Relaxed structures from a DFT study of atomic H adsorbed on Si-terminated tetragonal MoSi2(112) precovered with 12.1 Si per nm²

They can include metastable forms and reference structures, such as a clean host or a free molecule. Learned potentials proposed many of the starting structures, and made any amorphous part.

A slab (Mo24Si75), relaxed in rev-vdW-DF2 with the first 48 atoms held:
99
Lattice="12.8556 0 0 -3.222 9.6417 0 0 0 25" pbc="T T F"
Si 3.178 3.18 6
Si 9.606 3.18 6
Si -0.039 6.394 6
Si 6.389 6.394 6
Si 3.172 9.608 6
Si 9.6 9.608 6
Si 5.609 2.397 6.673
Si 12.036 2.397 6.673
Si 2.392 5.611 6.673
Si 8.82 5.611 6.673
Si -0.825 8.825 6.673
Si 5.603 8.825 6.673
Mo 1.581 1.583 7.321
Mo 8.009 1.583 7.321
Mo 4.793 4.797 7.321
Mo 11.22 4.797 7.321
Mo 1.576 8.011 7.321
Mo 8.004 8.011 7.321
Si 3.982 0.769 7.968
Si 10.41 0.769 7.968
Si 0.765 3.983 7.968
Si 7.193 3.983 7.968
Si 3.977 7.197 7.968
Si 10.404 7.197 7.968
Si 3.196 3.199 8.641
Si 9.624 3.199 8.641
Si -0.02 6.413 8.641
Si 6.407 6.413 8.641
Si 3.191 9.627 8.641
Si 9.619 9.627 8.641
Mo 5.597 2.385 9.289
Mo 12.024 2.385 9.289
Mo 2.38 5.599 9.289
Mo 8.808 5.599 9.289
Mo -0.836 8.813 9.289
Mo 5.591 8.813 9.289
Si 1.57 1.571 9.937
Si 7.997 1.571 9.937
Si 4.781 4.785 9.937
Si 11.209 4.785 9.937
Si 1.564 7.999 9.937
Si 7.992 7.999 9.937
Si 4 0.787 10.609
Si 10.428 0.787 10.609
Si 0.784 4.001 10.609
Si 7.212 4.001 10.609
Si 3.995 7.215 10.609
Si 10.423 7.215 10.609
Mo 3.178 3.193 11.254
Mo 9.609 3.204 11.309
Mo -0.017 6.394 11.265
Mo 6.395 6.398 11.305
Mo 3.192 9.617 11.313
Mo 9.604 9.617 11.301
Si 5.591 2.378 11.91
Si 12.042 2.378 11.886
Si 2.378 5.626 11.876
Si 8.818 5.6 11.897
Si -0.827 8.818 11.949
Si 5.61 8.804 11.918
Si 1.584 7.991 12.544
Si 1.561 1.551 12.628
Si 8.021 1.58 12.607
Si -1.61 4.834 12.581
Si 4.808 4.816 12.592
Si 8.012 8.056 12.649
Mo 4.02 0.782 13.199
Mo 10.411 0.808 13.19
Mo 0.805 4.015 13.202
Mo -2.371 7.221 13.187
Mo 4.012 7.243 13.21
Mo 7.199 4.018 13.297
Si 3.14 3.081 13.768
Si 9.546 3.113 13.841
Si -0.024 6.344 13.848
Si 6.426 0.004 13.894
Si -3.147 9.569 13.924
Si 6.227 6.402 14.114
Si 8.537 6.153 14.348
Si 11.901 2.664 14.472
Si 2.82 5.337 14.452
Si 5.434 2.574 14.574
Si 5.7 8.9 14.649
Si 1.139 8.302 14.953
Si -1.274 8.345 15.22
Si 2.686 1.081 15.487
Si 11.427 0.486 15.638
Si 8.085 3.183 15.808
Si 1.265 3.276 15.753
Si 3.2 7.424 15.787
Si 10.431 4.041 16.005
Si 6.484 4.928 15.987
Si 10.14 6.464 15.993
Si 7.048 0.957 16.106
Si 4.493 3.831 16.66
Si 4.744 1.527 16.781
Si -0.79 2.513 16.943
Si 2.516 5.122 16.886
Si 4.986 8.694 16.985

A slab (Mo24Si75), relaxed in rev-vdW-DF2 with the first 48 atoms held:
99
Lattice="12.8556 0 0 -3.222 9.6417 0 0 0 25" pbc="T T F"
Si 3.178 3.18 6
Si 9.606 3.18 6
Si -0.039 6.394 6
Si 6.389 6.394 6
Si 3.172 9.608 6
Si 9.6 9.608 6
Si 5.609 2.397 6.673
Si 12.036 2.397 6.673
Si 2.392 5.611 6.673
Si 8.82 5.611 6.673
Si -0.825 8.825 6.673
Si 5.603 8.825 6.673
Mo 1.581 1.583 7.321
Mo 8.009 1.583 7.321
Mo 4.793 4.797 7.321
Mo 11.22 4.797 7.321
Mo 1.576 8.011 7.321
Mo 8.004 8.011 7.321
Si 3.982 0.769 7.968
Si 10.41 0.769 7.968
Si 0.765 3.983 7.968
Si 7.193 3.983 7.968
Si 3.977 7.197 7.968
Si 10.404 7.197 7.968
Si 3.196 3.199 8.641
Si 9.624 3.199 8.641
Si -0.02 6.413 8.641
Si 6.407 6.413 8.641
Si 3.191 9.627 8.641
Si 9.619 9.627 8.641
Mo 5.597 2.385 9.289
Mo 12.024 2.385 9.289
Mo 2.38 5.599 9.289
Mo 8.808 5.599 9.289
Mo -0.836 8.813 9.289
Mo 5.591 8.813 9.289
Si 1.57 1.571 9.937
Si 7.997 1.571 9.937
Si 4.781 4.785 9.937
Si 11.209 4.785 9.937
Si 1.564 7.999 9.937
Si 7.992 7.999 9.937
Si 4 0.787 10.609
Si 10.428 0.787 10.609
Si 0.784 4.001 10.609
Si 7.212 4.001 10.609
Si 3.995 7.215 10.609
Si 10.423 7.215 10.609
Mo 3.173 3.195 11.268
Mo 9.61 3.193 11.297
Mo -0.02 6.39 11.268
Mo 6.394 6.398 11.304
Mo 3.196 9.618 11.311
Mo 9.602 9.626 11.282
Si 5.6 2.372 11.919
Si 12.016 2.401 11.902
Si 2.379 5.62 11.881
Si 8.811 5.591 11.893
Si -0.821 8.823 11.943
Si 5.601 8.811 11.91
Si 11.214 4.832 12.523
Si 1.601 8.007 12.538
Si 1.588 1.549 12.587
Si 8.024 1.587 12.627
Si 4.802 4.812 12.611
Si 7.981 8.024 12.657
Mo 4.023 0.784 13.198
Mo 10.436 0.792 13.217
Mo 4.015 7.239 13.215
Mo -2.39 7.251 13.16
Mo 0.769 4.037 13.273
Mo 7.219 4.012 13.282
Si 3.156 3.109 13.795
Si -0.02 6.427 13.817
Si 9.605 9.522 13.832
Si 9.639 3.173 13.896
Si 3.197 9.616 13.921
Si 6.273 6.368 14.092
Si 8.609 6.084 14.377
Si -0.434 2.065 14.474
Si 2.75 5.394 14.472
Si 5.446 2.582 14.594
Si 5.744 8.813 14.574
Si 1.141 8.263 14.981
Si -1.363 4.433 15.092
Si -1.276 8.412 15.23
Si 2.766 1.055 15.508
Si 7.984 3.068 15.699
Si 10.064 1.378 15.793
Si 1.407 3.215 15.789
Si 3.271 7.406 15.845
Si 10.376 6.406 15.9
Si 6.966 0.914 16.112
Si 6.591 4.967 16.055
Si 4.549 3.866 16.632
Si 4.744 1.554 16.847
Si -0.865 2.721 16.756
Si 2.555 5.125 16.934
Si 5.509 9.189 16.942

A slab (Mo24Si75), relaxed in rev-vdW-DF2 with the first 48 atoms held:
99
Lattice="12.8556 0 0 -3.222 9.6417 0 0 0 25" pbc="T T F"
Si 3.178 3.18 6
Si 9.606 3.18 6
Si -0.039 6.394 6
Si 6.389 6.394 6
Si 3.172 9.608 6
Si 9.6 9.608 6
Si 5.609 2.397 6.673
Si 12.036 2.397 6.673
Si 2.392 5.611 6.673
Si 8.82 5.611 6.673
Si -0.825 8.825 6.673
Si 5.603 8.825 6.673
Mo 1.581 1.583 7.321
Mo 8.009 1.583 7.321
Mo 4.793 4.797 7.321
Mo 11.22 4.797 7.321
Mo 1.576 8.011 7.321
Mo 8.004 8.011 7.321
Si 3.982 0.769 7.968
Si 10.41 0.769 7.968
Si 0.765 3.983 7.968
Si 7.193 3.983 7.968
Si 3.977 7.197 7.968
Si 10.404 7.197 7.968
Si 3.196 3.199 8.641
Si 9.624 3.199 8.641
Si -0.02 6.413 8.641
Si 6.407 6.413 8.641
Si 3.191 9.627 8.641
Si 9.619 9.627 8.641
Mo 5.597 2.385 9.289
Mo 12.024 2.385 9.289
Mo 2.38 5.599 9.289
Mo 8.808 5.599 9.289
Mo -0.836 8.813 9.289
Mo 5.591 8.813 9.289
Si 1.57 1.571 9.937
Si 7.997 1.571 9.937
Si 4.781 4.785 9.937
Si 11.209 4.785 9.937
Si 1.564 7.999 9.937
Si 7.992 7.999 9.937
Si 4 0.787 10.609
Si 10.428 0.787 10.609
Si 0.784 4.001 10.609
Si 7.212 4.001 10.609
Si 3.995 7.215 10.609
Si 10.423 7.215 10.609
Mo 3.193 3.197 11.276
Mo 9.621 3.192 11.294
Mo -0.023 6.406 11.294
Mo 6.404 6.411 11.276
Mo 3.188 9.62 11.294
Mo 9.615 9.625 11.276
Si 5.586 2.4 11.92
Si 12.051 2.382 11.895
Si 2.406 5.596 11.895
Si 8.797 5.613 11.919
Si -0.848 8.827 11.92
Si 5.618 8.81 11.895
Si 1.606 1.596 12.618
Si 8.01 1.583 12.641
Si 4.817 4.81 12.618
Si 11.221 4.796 12.641
Si 1.576 8.011 12.64
Si 8.028 8.024 12.618
Mo 4.004 0.776 13.211
Mo 10.443 0.804 13.204
Mo 0.799 4.018 13.204
Mo 7.215 3.99 13.211
Mo 4.01 7.232 13.203
Mo 10.427 7.203 13.211
Si -0.004 0.04 13.845
Si 3.206 3.254 13.844
Si 6.419 6.469 13.844
Si 9.566 3.121 13.86
Si -0.078 6.335 13.861
Si 3.133 9.549 13.86
Si 5.926 2.182 14.606
Si 11.885 2.708 14.555
Si 9.136 5.396 14.606
Si 2.242 5.92 14.555
Si -0.507 8.609 14.606
Si 5.452 9.135 14.555
Si 3.266 1.512 15.561
Si 6.478 4.728 15.561
Si 9.69 7.94 15.562
Si 11.028 0.243 15.665
Si 1.38 3.455 15.666
Si 4.594 6.67 15.664
Si 0.942 0.811 16.094
Si 4.153 4.026 16.091
Si 7.364 7.24 16.093
Si 5.178 2.066 16.941
Si 12.091 2.229 16.921
Si 8.391 5.28 16.941
Si 2.448 5.444 16.922
Si -1.253 8.492 16.941
Si 5.655 8.656 16.922

A slab (HMo24Si75), relaxed in rev-vdW-DF2 with the first 48 atoms held:
100
Lattice="12.8556 0 0 -3.222 9.6417 0 0 0 25" pbc="T T F"
Si 3.178 3.18 6
Si 9.606 3.18 6
Si -0.039 6.394 6
Si 6.389 6.394 6
Si 3.172 9.608 6
Si 9.6 9.608 6
Si 5.609 2.397 6.673
Si 12.036 2.397 6.673
Si 2.392 5.611 6.673
Si 8.82 5.611 6.673
Si -0.825 8.825 6.673
Si 5.603 8.825 6.673
Mo 1.581 1.583 7.321
Mo 8.009 1.583 7.321
Mo 4.793 4.797 7.321
Mo 11.22 4.797 7.321
Mo 1.576 8.011 7.321
Mo 8.004 8.011 7.321
Si 3.982 0.769 7.968
Si 10.41 0.769 7.968
Si 0.765 3.983 7.968
Si 7.193 3.983 7.968
Si 3.977 7.197 7.968
Si 10.404 7.197 7.968
Si 3.196 3.199 8.641
Si 9.624 3.199 8.641
Si -0.02 6.413 8.641
Si 6.407 6.413 8.641
Si 3.191 9.627 8.641
Si 9.619 9.627 8.641
Mo 5.597 2.385 9.289
Mo 12.024 2.385 9.289
Mo 2.38 5.599 9.289
Mo 8.808 5.599 9.289
Mo -0.836 8.813 9.289
Mo 5.591 8.813 9.289
Si 1.57 1.571 9.937
Si 7.997 1.571 9.937
Si 4.781 4.785 9.937
Si 11.209 4.785 9.937
Si 1.564 7.999 9.937
Si 7.992 7.999 9.937
Si 4 0.787 10.609
Si 10.428 0.787 10.609
Si 0.784 4.001 10.609
Si 7.212 4.001 10.609
Si 3.995 7.215 10.609
Si 10.423 7.215 10.609
Mo 3.171 3.197 11.262
Mo 9.612 3.21 11.3
Mo -0.017 6.401 11.288
Mo 6.396 6.406 11.291
Mo 3.186 9.623 11.312
Mo 9.612 9.607 11.286
Si 5.582 2.38 11.933
Si 12.048 2.372 11.88
Si 2.387 5.62 11.89
Si 8.814 5.593 11.892
Si 5.601 8.811 11.93
Si -0.826 8.821 11.962
Si 1.558 1.568 12.584
Si 8.021 1.584 12.591
Si -1.61 4.835 12.596
Si 4.798 4.847 12.574
Si 1.561 8.014 12.612
Si 7.999 8.05 12.581
Mo 10.428 0.82 13.162
Mo 0.765 3.981 13.193
Mo -2.385 7.204 13.199
Mo 4.012 7.22 13.179
Mo 3.992 0.823 13.267
Mo 7.193 4.037 13.272
Si 9.497 3.099 13.813
Si 3.091 3.268 13.753
Si 6.42 0.025 13.859
Si -0.017 6.359 13.858
Si 9.671 9.511 13.927
Si 6.147 6.351 14.168
Si 8.479 6.176 14.32
Si 11.776 2.685 14.469
Si 5.237 2.923 14.555
Si 2.316 5.823 14.576
Si 5.932 8.88 14.737
Si 2.009 0.963 15.016
Si -1.264 8.176 15.276
Si 1.041 8.731 15.32
Si 11.335 0.354 15.642
Si 3.295 7.904 15.563
Si 1.049 3.037 15.733
Si 8.088 3.204 15.776
Si 7.199 0.948 15.978
Si 10.373 4.029 16.033
Si 6.372 4.805 16.021
Si 10.039 6.447 16.035
Si 4.8 1.266 16.297
Si 2.516 4.645 16.638
Si 11.881 2.383 16.956
Si 4.589 3.521 17.001
Si 5.063 8.745 17.011
H 2.045 5.333 17.892

A slab (HMo24Si75), relaxed in rev-vdW-DF2 with the first 48 atoms held:
100
Lattice="12.8556 0 0 -3.222 9.6417 0 0 0 25" pbc="T T F"
Si 3.178 3.18 6
Si 9.606 3.18 6
Si -0.039 6.394 6
Si 6.389 6.394 6
Si 3.172 9.608 6
Si 9.6 9.608 6
Si 5.609 2.397 6.673
Si 12.036 2.397 6.673
Si 2.392 5.611 6.673
Si 8.82 5.611 6.673
Si -0.825 8.825 6.673
Si 5.603 8.825 6.673
Mo 1.581 1.583 7.321
Mo 8.009 1.583 7.321
Mo 4.793 4.797 7.321
Mo 11.22 4.797 7.321
Mo 1.576 8.011 7.321
Mo 8.004 8.011 7.321
Si 3.982 0.769 7.968
Si 10.41 0.769 7.968
Si 0.765 3.983 7.968
Si 7.193 3.983 7.968
Si 3.977 7.197 7.968
Si 10.404 7.197 7.968
Si 3.196 3.199 8.641
Si 9.624 3.199 8.641
Si -0.02 6.413 8.641
Si 6.407 6.413 8.641
Si 3.191 9.627 8.641
Si 9.619 9.627 8.641
Mo 5.597 2.385 9.289
Mo 12.024 2.385 9.289
Mo 2.38 5.599 9.289
Mo 8.808 5.599 9.289
Mo -0.836 8.813 9.289
Mo 5.591 8.813 9.289
Si 1.57 1.571 9.937
Si 7.997 1.571 9.937
Si 4.781 4.785 9.937
Si 11.209 4.785 9.937
Si 1.564 7.999 9.937
Si 7.992 7.999 9.937
Si 4 0.787 10.609
Si 10.428 0.787 10.609
Si 0.784 4.001 10.609
Si 7.212 4.001 10.609
Si 3.995 7.215 10.609
Si 10.423 7.215 10.609
Mo 3.189 3.193 11.259
Mo 9.609 3.206 11.301
Mo -0.017 6.387 11.28
Mo 6.395 6.402 11.318
Mo 3.181 9.628 11.324
Mo 9.609 9.616 11.295
Si 5.604 2.39 11.893
Si 12.036 2.378 11.879
Si 2.369 5.623 11.885
Si 8.825 5.605 11.906
Si -0.824 8.815 11.914
Si 5.598 8.812 11.914
Si 1.584 7.993 12.531
Si 1.535 1.548 12.627
Si 8.021 1.583 12.616
Si -1.603 4.817 12.553
Si 4.812 4.813 12.605
Si 8.015 8.036 12.647
Mo 3.99 0.761 13.225
Mo 10.4 0.807 13.175
Mo 0.803 3.996 13.216
Mo -2.361 7.237 13.184
Mo 4 7.245 13.216
Mo 7.218 4.025 13.299
Si 3.137 3.078 13.758
Si 9.577 3.111 13.832
Si 9.599 9.536 13.938
Si 3.181 9.631 13.906
Si -0.084 6.27 13.975
Si 6.268 6.446 14.041
Si 8.584 6.112 14.398
Si 11.931 2.568 14.48
Si 2.852 5.326 14.453
Si 5.46 2.588 14.572
Si 5.745 8.887 14.645
Si -0.986 9.027 14.687
Si 1.193 8.194 14.957
Si 10.647 6.15 15.57
Si 11.364 0.395 15.683
Si 2.861 1.403 15.677
Si 8.054 3.19 15.773
Si 1.251 3.369 15.784
Si 3.271 7.418 15.82
Si 10.426 3.865 16.042
Si 6.664 5.103 16.027
Si 7.088 0.973 16.073
Si 4.646 4.009 16.643
H -2.255 7.012 16.803
Si 4.903 1.723 16.904
Si 2.605 5.168 16.898
Si -0.758 2.413 16.959
Si 5.043 8.739 16.981

A slab (HMo24Si75), relaxed in rev-vdW-DF2 with the first 48 atoms held:
100
Lattice="12.8556 0 0 -3.222 9.6417 0 0 0 25" pbc="T T F"
Si 3.178 3.18 6
Si 9.606 3.18 6
Si -0.039 6.394 6
Si 6.389 6.394 6
Si 3.172 9.608 6
Si 9.6 9.608 6
Si 5.609 2.397 6.673
Si 12.036 2.397 6.673
Si 2.392 5.611 6.673
Si 8.82 5.611 6.673
Si -0.825 8.825 6.673
Si 5.603 8.825 6.673
Mo 1.581 1.583 7.321
Mo 8.009 1.583 7.321
Mo 4.793 4.797 7.321
Mo 11.22 4.797 7.321
Mo 1.576 8.011 7.321
Mo 8.004 8.011 7.321
Si 3.982 0.769 7.968
Si 10.41 0.769 7.968
Si 0.765 3.983 7.968
Si 7.193 3.983 7.968
Si 3.977 7.197 7.968
Si 10.404 7.197 7.968
Si 3.196 3.199 8.641
Si 9.624 3.199 8.641
Si -0.02 6.413 8.641
Si 6.407 6.413 8.641
Si 3.191 9.627 8.641
Si 9.619 9.627 8.641
Mo 5.597 2.385 9.289
Mo 12.024 2.385 9.289
Mo 2.38 5.599 9.289
Mo 8.808 5.599 9.289
Mo -0.836 8.813 9.289
Mo 5.591 8.813 9.289
Si 1.57 1.571 9.937
Si 7.997 1.571 9.937
Si 4.781 4.785 9.937
Si 11.209 4.785 9.937
Si 1.564 7.999 9.937
Si 7.992 7.999 9.937
Si 4 0.787 10.609
Si 10.428 0.787 10.609
Si 0.784 4.001 10.609
Si 7.212 4.001 10.609
Si 3.995 7.215 10.609
Si 10.423 7.215 10.609
Mo 3.178 3.19 11.253
Mo 9.609 3.206 11.309
Mo -0.018 6.394 11.265
Mo 6.395 6.402 11.316
Mo 3.199 9.623 11.342
Mo 9.607 9.614 11.29
Si 5.595 2.374 11.915
Si 12.044 2.38 11.878
Si 2.372 5.628 11.87
Si 8.821 5.597 11.887
Si -0.822 8.816 11.945
Si 5.602 8.809 11.919
Si 1.547 1.538 12.628
Si 8.025 1.585 12.612
Si -1.612 4.833 12.576
Si 4.803 4.81 12.581
Si 1.582 7.984 12.554
Si 8.03 8.057 12.62
Mo 4.024 0.777 13.209
Mo 10.419 0.811 13.179
Mo 0.796 4.011 13.201
Mo -2.381 7.221 13.188
Mo 3.997 7.227 13.212
Mo 7.2 4.036 13.306
Si 3.114 3.053 13.756
Si 9.539 3.103 13.843
Si -0.036 6.342 13.849
Si -3.124 9.581 13.922
Si 3.216 9.628 13.935
Si 6.218 6.382 14.113
Si 8.558 6.13 14.334
Si 2.83 5.295 14.413
Si 11.892 2.644 14.466
Si 5.385 2.647 14.575
Si 5.945 8.775 14.614
Si 1.076 8.316 14.946
Si -1.309 8.333 15.25
Si 2.645 1.069 15.476
Si 11.439 0.438 15.638
Si 1.236 3.252 15.743
Si 8.083 3.245 15.814
Si 3.069 7.333 15.759
Si 10.444 4.029 16.006
Si 10.132 6.449 16.005
Si 6.946 1.099 16.069
Si 6.487 4.984 16.061
Si 4.502 3.854 16.679
Si 4.772 8.735 16.677
Si 4.678 1.545 16.802
Si -0.801 2.48 16.947
Si 2.492 5.089 16.866
H 5.33 8.494 18.05

A slab (Mo24Si75), relaxed in rev-vdW-DF2 with the first 48 atoms held:
99
Lattice="12.8556 0 0 -3.222 9.6417 0 0 0 25" pbc="T T F"
Si 3.178 3.18 6
Si 9.606 3.18 6
Si -0.039 6.394 6
Si 6.389 6.394 6
Si 3.172 9.608 6
Si 9.6 9.608 6
Si 5.609 2.397 6.673
Si 12.036 2.397 6.673
Si 2.392 5.611 6.673
Si 8.82 5.611 6.673
Si -0.825 8.825 6.673
Si 5.603 8.825 6.673
Mo 1.581 1.583 7.321
Mo 8.009 1.583 7.321
Mo 4.793 4.797 7.321
Mo 11.22 4.797 7.321
Mo 1.576 8.011 7.321
Mo 8.004 8.011 7.321
Si 3.982 0.769 7.968
Si 10.41 0.769 7.968
Si 0.765 3.983 7.968
Si 7.193 3.983 7.968
Si 3.977 7.197 7.968
Si 10.404 7.197 7.968
Si 3.196 3.199 8.641
Si 9.624 3.199 8.641
Si -0.02 6.413 8.641
Si 6.407 6.413 8.641
Si 3.191 9.627 8.641
Si 9.619 9.627 8.641
Mo 5.597 2.385 9.289
Mo 12.024 2.385 9.289
Mo 2.38 5.599 9.289
Mo 8.808 5.599 9.289
Mo -0.836 8.813 9.289
Mo 5.591 8.813 9.289
Si 1.57 1.571 9.937
Si 7.997 1.571 9.937
Si 4.781 4.785 9.937
Si 11.209 4.785 9.937
Si 1.564 7.999 9.937
Si 7.992 7.999 9.937
Si 4 0.787 10.609
Si 10.428 0.787 10.609
Si 0.784 4.001 10.609
Si 7.212 4.001 10.609
Si 3.995 7.215 10.609
Si 10.423 7.215 10.609
Mo 3.182 3.208 11.302
Mo 9.615 3.205 11.305
Mo -0.017 6.395 11.281
Mo 6.398 6.398 11.304
Mo 3.19 9.618 11.267
Mo 9.598 9.613 11.292
Si 5.578 2.403 11.9
Si 12.046 2.38 11.892
Si 2.391 5.617 11.926
Si 8.823 5.587 11.905
Si -0.832 8.812 11.949
Si 5.597 8.808 11.912
Si 1.569 1.577 12.554
Si 8.007 1.574 12.601
Si -1.592 4.834 12.615
Si 4.804 4.851 12.617
Si 1.559 8.022 12.588
Si 8.001 8.047 12.607
Mo 3.994 0.812 13.16
Mo 10.414 0.824 13.184
Mo 0.79 3.985 13.204
Mo -2.374 7.208 13.189
Mo 3.993 7.249 13.194
Mo 7.206 4.001 13.283
Si 9.506 3.104 13.841
Si 0.021 6.381 13.849
Si 3.155 9.617 13.817
Si 3.187 3.192 13.882
Si -3.174 9.499 13.936
Si 6.187 6.425 14.126
Si 8.506 6.174 14.35
Si 5.699 2.234 14.527
Si 11.811 2.713 14.497
Si 2.305 5.779 14.677
Si 5.746 8.95 14.658
Si 1.987 1.072 14.979
Si -1.098 8.182 15.201
Si 1.059 9.255 15.479
Si 11.34 0.45 15.623
Si 3.139 7.944 15.627
Si 1.12 3.223 15.777
Si 8.072 3.359 15.847
Si 6.197 4.814 15.819
Si 10.124 6.502 16.001
Si 4.08 3.724 16.105
Si 10.389 4.082 16.051
Si 7.166 1.168 16.387
Si 4.883 1.555 16.841
Si 11.928 2.448 16.957
Si 2.284 4.996 17.006
Si 5.034 8.77 16.957
